Relaxed surfaces of Ni8Zn3Ga3Sn10 (R3m)

Miller indices refer to the conventional cell with roughly a = 4.2 Å, c = 83.0 Å. A slab's termination, or an adsorbate's site, needn't be the most stable one. Unless it was free, the lattice is the bulk crystal's, which may come from another functional.

A (0001) slab (3 Ga, 8 Ni, 10 Sn and 3 Zn atoms), relaxed in RPBE with the first 12 atoms held:
24
Lattice="4.3208 0 0 -2.1604 3.7419 0 0 0 40.7002" pbc="T T F"
Sn 0 0 5.884
Ni 2.16 1.247 6.906
Sn 0 2.495 7.85
Zn 2.16 1.247 9.527
Ni 0 2.495 10.457
Sn 0 0 11.184
Ga 0 2.495 13.004
Ni 0 0 13.802
Sn 2.16 1.247 14.726
Zn 0 0 16.426
Ni 2.16 1.247 17.329
Sn 0 2.495 18.093
Ga 2.16 1.247 19.855
Ni 0 2.495 20.744
Sn 0 0 21.563
Sn 0 2.495 23.525
Ni 0 0 24.338
Ga 2.16 1.247 25.23
Sn 0 0 26.995
Ni 2.16 1.247 27.756
Zn 0 2.495 28.682
Sn 2.16 1.247 30.361
Ni 0 2.495 31.305
Sn 0 0 32.335

A (0001) slab with H added as an adsorbate (9 Ga, 1 H, 24 Ni, 30 Sn and 9 Zn atoms), relaxed in RPBE with the first 36 atoms held:
73
Lattice="0 7.4838 0 -6.4812 3.7419 0 0 0 40.7002" pbc="T T F"
Sn 0 0 5.872
Sn -2.16 3.742 5.872
Sn -4.321 7.484 5.872
Ni -4.321 2.495 6.904
Ni 0 2.495 6.904
Ni -2.16 6.237 6.904
Sn -2.16 1.247 7.844
Sn -4.321 4.989 7.844
Sn 0 4.989 7.844
Zn -4.321 2.495 9.524
Zn 0 2.495 9.524
Zn -2.16 6.237 9.524
Ni -2.16 1.247 10.451
Ni -4.321 4.989 10.451
Ni 0 4.989 10.451
Sn 0 0 11.2
Sn -2.16 3.742 11.2
Sn -4.321 7.484 11.2
Ga -2.16 1.247 12.977
Ga -4.321 4.989 12.977
Ga 0 4.989 12.977
Ni 0 0 13.857
Ni -2.16 3.742 13.857
Ni -4.321 7.484 13.857
Sn -4.321 2.495 14.675
Sn 0 2.495 14.675
Sn -2.16 6.237 14.675
Sn 0 0 16.635
Sn -2.16 3.742 16.635
Sn -4.321 7.484 16.635
Ni -4.321 2.495 17.457
Ni 0 2.495 17.457
Ni -2.16 6.237 17.457
Ga -2.16 1.247 18.339
Ga -4.321 4.989 18.339
Ga 0 4.989 18.339
Sn -0.001 2.494 20.1
Sn -2.159 6.236 20.1
Sn -4.321 9.976 20.101
Ni -4.321 4.988 20.871
Ni 0 4.987 20.872
Ni -2.16 8.729 20.872
Zn -4.321 7.482 21.748
Zn -2.159 3.739 21.751
Zn -0.002 7.481 21.751
Sn -4.321 4.984 23.465
Sn -0.001 4.984 23.465
Sn -2.16 8.726 23.465
Ni -2.16 3.738 24.374
Ni -4.321 7.478 24.367
Ni -0.001 7.48 24.374
Ga -6.478 6.233 25.202
Ga -2.163 6.233 25.202
Ga -4.321 9.975 25.196
Sn -2.158 3.739 26.998
Sn -4.321 7.479 26.992
Sn -0.003 7.481 26.998
Ni -6.476 6.238 27.727
Ni -2.165 6.238 27.727
Ni -4.321 9.971 27.712
Zn -2.158 1.247 28.66
Zn -4.321 4.99 28.66
Zn -0.002 4.989 28.66
Sn -4.321 2.541 30.295
Sn -6.472 6.213 30.323
Sn -2.17 6.213 30.323
Ni -6.477 8.697 31.28
Ni -2.165 8.697 31.28
Ni -4.321 4.981 31.379
Sn -2.114 3.674 32.315
Sn -0.046 7.416 32.315
Sn -4.321 7.611 32.379
H -4.321 5.558 32.822

A (0001) slab with H added as an adsorbate (9 Ga, 1 H, 24 Ni, 30 Sn and 9 Zn atoms), relaxed in RPBE with the first 36 atoms held:
73
Lattice="0 7.4838 0 -6.4812 3.7419 0 0 0 40.7002" pbc="T T F"
Sn 0 0 5.884
Sn -2.16 3.742 5.884
Sn -4.321 7.484 5.884
Ni -2.16 1.247 6.906
Ni -4.321 4.989 6.906
Ni 0 4.989 6.906
Sn -4.321 2.495 7.85
Sn 0 2.495 7.85
Sn -2.16 6.237 7.85
Zn -2.16 1.247 9.527
Zn -4.321 4.989 9.527
Zn 0 4.989 9.527
Ni -4.321 2.495 10.457
Ni 0 2.495 10.457
Ni -2.16 6.237 10.457
Sn 0 0 11.184
Sn -2.16 3.742 11.184
Sn -4.321 7.484 11.184
Ga -4.321 2.495 13.004
Ga 0 2.495 13.004
Ga -2.16 6.237 13.004
Ni 0 0 13.802
Ni -2.16 3.742 13.802
Ni -4.321 7.484 13.802
Sn -2.16 1.247 14.726
Sn -4.321 4.989 14.726
Sn 0 4.989 14.726
Zn 0 0 16.426
Zn -2.16 3.742 16.426
Zn -4.321 7.484 16.426
Ni -2.16 1.247 17.329
Ni -4.321 4.989 17.329
Ni 0 4.989 17.329
Sn -4.321 2.495 18.093
Sn 0 2.495 18.093
Sn -2.16 6.237 18.093
Ga -4.322 4.99 19.854
Ga -0.002 4.992 19.855
Ga -2.163 8.731 19.855
Ni -4.324 2.497 20.745
Ni -0.001 2.495 20.74
Ni -2.164 6.238 20.745
Sn -0.004 0.003 21.56
Sn -2.162 3.743 21.557
Sn -4.325 7.486 21.56
Sn -4.323 2.496 23.517
Sn -0.003 2.496 23.515
Sn -2.163 6.238 23.517
Ni -0.003 0.002 24.332
Ni -2.162 3.743 24.326
Ni -4.324 7.486 24.332
Ga -2.164 1.252 25.235
Ga -4.328 4.993 25.23
Ga -0.006 4.99 25.235
Sn -2.172 3.748 26.988
Sn -4.327 7.493 26.993
Sn -0.01 7.484 26.993
Ni -4.329 4.994 27.739
Ni -2.168 1.262 27.753
Ni -0.016 4.989 27.753
Zn -0.014 2.502 28.669
Zn -2.171 6.245 28.683
Zn -4.333 9.983 28.683
Sn -2.144 1.258 30.35
Sn -4.387 5.028 30.322
Sn -0.001 4.969 30.35
Ni -4.306 2.492 31.291
Ni -2.151 6.225 31.291
Ni -0.009 2.5 31.418
Sn -4.259 7.501 32.337
Sn -6.465 11.164 32.337
Sn -2.289 3.816 32.399
H -0.528 2.8 32.85

A (0001) slab with CO added as an adsorbate (1 C, 9 Ga, 24 Ni, 1 O, 30 Sn and 9 Zn atoms), relaxed in RPBE with the first 36 atoms held:
74
Lattice="0 7.4838 0 -6.4812 3.7419 0 0 0 40.7002" pbc="T T F"
Sn 0 0 5.872
Sn -2.16 3.742 5.872
Sn -4.321 7.484 5.872
Ni -4.321 2.495 6.904
Ni 0 2.495 6.904
Ni -2.16 6.237 6.904
Sn -2.16 1.247 7.844
Sn -4.321 4.989 7.844
Sn 0 4.989 7.844
Zn -4.321 2.495 9.524
Zn 0 2.495 9.524
Zn -2.16 6.237 9.524
Ni -2.16 1.247 10.451
Ni -4.321 4.989 10.451
Ni 0 4.989 10.451
Sn 0 0 11.2
Sn -2.16 3.742 11.2
Sn -4.321 7.484 11.2
Ga -2.16 1.247 12.977
Ga -4.321 4.989 12.977
Ga 0 4.989 12.977
Ni 0 0 13.857
Ni -2.16 3.742 13.857
Ni -4.321 7.484 13.857
Sn -4.321 2.495 14.675
Sn 0 2.495 14.675
Sn -2.16 6.237 14.675
Sn 0 0 16.635
Sn -2.16 3.742 16.635
Sn -4.321 7.484 16.635
Ni -4.321 2.495 17.457
Ni 0 2.495 17.457
Ni -2.16 6.237 17.457
Ga -2.16 1.247 18.339
Ga -4.321 4.989 18.339
Ga 0 4.989 18.339
Sn -4.318 2.498 20.1
Sn 0 2.502 20.1
Sn -2.155 6.244 20.1
Ni -2.158 1.254 20.874
Ni -4.318 4.996 20.865
Ni -6.478 8.738 20.874
Zn -6.478 3.75 21.747
Zn -2.157 3.75 21.747
Zn -4.317 7.492 21.747
Sn -2.154 1.262 23.47
Sn -4.315 5.004 23.463
Sn -6.475 8.746 23.47
Ni -6.475 3.757 24.366
Ni -2.154 3.757 24.366
Ni -4.314 7.5 24.366
Ga -4.314 2.521 25.198
Ga -6.466 6.248 25.198
Ga -2.162 6.248 25.198
Sn -0.012 0.009 26.99
Sn -2.131 3.751 26.99
Sn -4.312 7.529 26.99
Ni -4.312 2.541 27.727
Ni -6.451 6.245 27.727
Ni -2.173 6.245 27.727
Zn -4.312 5.011 28.598
Zn -2.152 1.269 28.654
Zn -6.472 8.753 28.654
Sn -4.311 2.653 30.329
Sn -6.355 6.193 30.329
Sn -2.267 6.193 30.329
Ni -2.151 1.272 31.183
Ni -6.471 8.756 31.183
Ni -4.311 5.014 31.71
Sn -1.935 3.642 32.348
Sn -0.205 7.384 32.349
Sn -4.311 7.756 32.348
C -4.311 5.014 33.492
O -4.31 5.015 34.662

A (0001) slab with CO added as an adsorbate (1 C, 9 Ga, 24 Ni, 1 O, 30 Sn and 9 Zn atoms), relaxed in RPBE with the first 36 atoms held:
74
Lattice="0 7.4838 0 -6.4812 3.7419 0 0 0 40.7002" pbc="T T F"
Sn 0 0 5.884
Sn -2.16 3.742 5.884
Sn -4.321 7.484 5.884
Ni -2.16 1.247 6.906
Ni -4.321 4.989 6.906
Ni 0 4.989 6.906
Sn -4.321 2.495 7.85
Sn 0 2.495 7.85
Sn -2.16 6.237 7.85
Zn -2.16 1.247 9.527
Zn -4.321 4.989 9.527
Zn 0 4.989 9.527
Ni -4.321 2.495 10.457
Ni 0 2.495 10.457
Ni -2.16 6.237 10.457
Sn 0 0 11.184
Sn -2.16 3.742 11.184
Sn -4.321 7.484 11.184
Ga -4.321 2.495 13.004
Ga 0 2.495 13.004
Ga -2.16 6.237 13.004
Ni 0 0 13.802
Ni -2.16 3.742 13.802
Ni -4.321 7.484 13.802
Sn -2.16 1.247 14.726
Sn -4.321 4.989 14.726
Sn 0 4.989 14.726
Zn 0 0 16.426
Zn -2.16 3.742 16.426
Zn -4.321 7.484 16.426
Ni -2.16 1.247 17.329
Ni -4.321 4.989 17.329
Ni 0 4.989 17.329
Sn -4.321 2.495 18.093
Sn 0 2.495 18.093
Sn -2.16 6.237 18.093
Ga -2.159 1.246 19.856
Ga -4.321 4.991 19.856
Ga -0.002 4.988 19.856
Ni -4.321 2.494 20.739
Ni -0.001 2.495 20.744
Ni -2.161 6.236 20.744
Sn -6.48 3.741 21.559
Sn -2.163 3.741 21.56
Sn -4.321 7.486 21.56
Sn -4.321 2.494 23.519
Sn -0.001 2.495 23.518
Sn -2.161 6.236 23.518
Ni -0.001 0.001 24.325
Ni -2.16 3.743 24.328
Ni -4.321 7.482 24.327
Ga -2.166 1.25 25.236
Ga -4.321 4.982 25.236
Ga -6.475 8.734 25.236
Sn -0.019 0.011 26.988
Sn -2.138 3.753 26.989
Sn -4.32 7.459 26.989
Ni -2.179 1.257 27.757
Ni -4.319 4.965 27.757
Ni -6.459 8.741 27.757
Zn -4.32 2.494 28.601
Zn -6.479 6.233 28.678
Zn -2.157 6.236 28.678
Sn -2.287 1.32 30.354
Sn -4.32 4.84 30.355
Sn -6.352 8.804 30.355
Ni -6.479 6.235 31.201
Ni -2.158 6.234 31.2
Ni -4.32 2.493 31.772
Sn -0.213 0.123 32.368
Sn -1.946 3.862 32.37
Sn -4.318 7.237 32.37
C -4.323 9.979 33.553
O -4.327 9.981 34.722

A (0001) slab (9 Ga, 24 Ni, 30 Sn and 9 Zn atoms), relaxed in RPBE with the first 36 atoms held:
72
Lattice="0 7.4838 0 -6.4812 3.7419 0 0 0 40.7002" pbc="T T F"
Sn 0 0 5.884
Sn -2.16 3.742 5.884
Sn -4.321 7.484 5.884
Ni -2.16 1.247 6.906
Ni -4.321 4.989 6.906
Ni 0 4.989 6.906
Sn -4.321 2.495 7.85
Sn 0 2.495 7.85
Sn -2.16 6.237 7.85
Zn -2.16 1.247 9.527
Zn -4.321 4.989 9.527
Zn 0 4.989 9.527
Ni -4.321 2.495 10.457
Ni 0 2.495 10.457
Ni -2.16 6.237 10.457
Sn 0 0 11.184
Sn -2.16 3.742 11.184
Sn -4.321 7.484 11.184
Ga -4.321 2.495 13.004
Ga 0 2.495 13.004
Ga -2.16 6.237 13.004
Ni 0 0 13.802
Ni -2.16 3.742 13.802
Ni -4.321 7.484 13.802
Sn -2.16 1.247 14.726
Sn -4.321 4.989 14.726
Sn 0 4.989 14.726
Zn 0 0 16.426
Zn -2.16 3.742 16.426
Zn -4.321 7.484 16.426
Ni -2.16 1.247 17.329
Ni -4.321 4.989 17.329
Ni 0 4.989 17.329
Sn -4.321 2.495 18.093
Sn 0 2.495 18.093
Sn -2.16 6.237 18.093
Ga -2.161 1.247 19.855
Ga -4.321 4.989 19.855
Ga 0 4.989 19.855
Ni -4.321 2.494 20.741
Ni 0 2.494 20.742
Ni -2.16 6.236 20.742
Sn 0 0 21.557
Sn -2.16 3.742 21.557
Sn -4.321 7.483 21.557
Sn -4.321 2.494 23.513
Sn 0 2.494 23.513
Sn -2.16 6.236 23.513
Ni 0 0 24.328
Ni -2.161 3.741 24.328
Ni -4.321 7.484 24.328
Ga -2.16 1.247 25.237
Ga -4.321 4.989 25.237
Ga 0 4.989 25.237
Sn 0 0 26.985
Sn -2.162 3.742 26.985
Sn -4.322 7.484 26.985
Ni -2.161 1.247 27.756
Ni -4.322 4.99 27.756
Ni -0.001 4.989 27.756
Zn -4.321 2.495 28.677
Zn -0.001 2.494 28.682
Zn -2.162 6.237 28.682
Sn -2.162 1.248 30.353
Sn -4.322 4.988 30.353
Sn 0 4.99 30.353
Ni -4.322 2.495 31.304
Ni -0.001 2.495 31.294
Ni -2.161 6.237 31.294
Sn 0 0 32.337
Sn -2.162 3.742 32.337
Sn -4.322 7.485 32.336
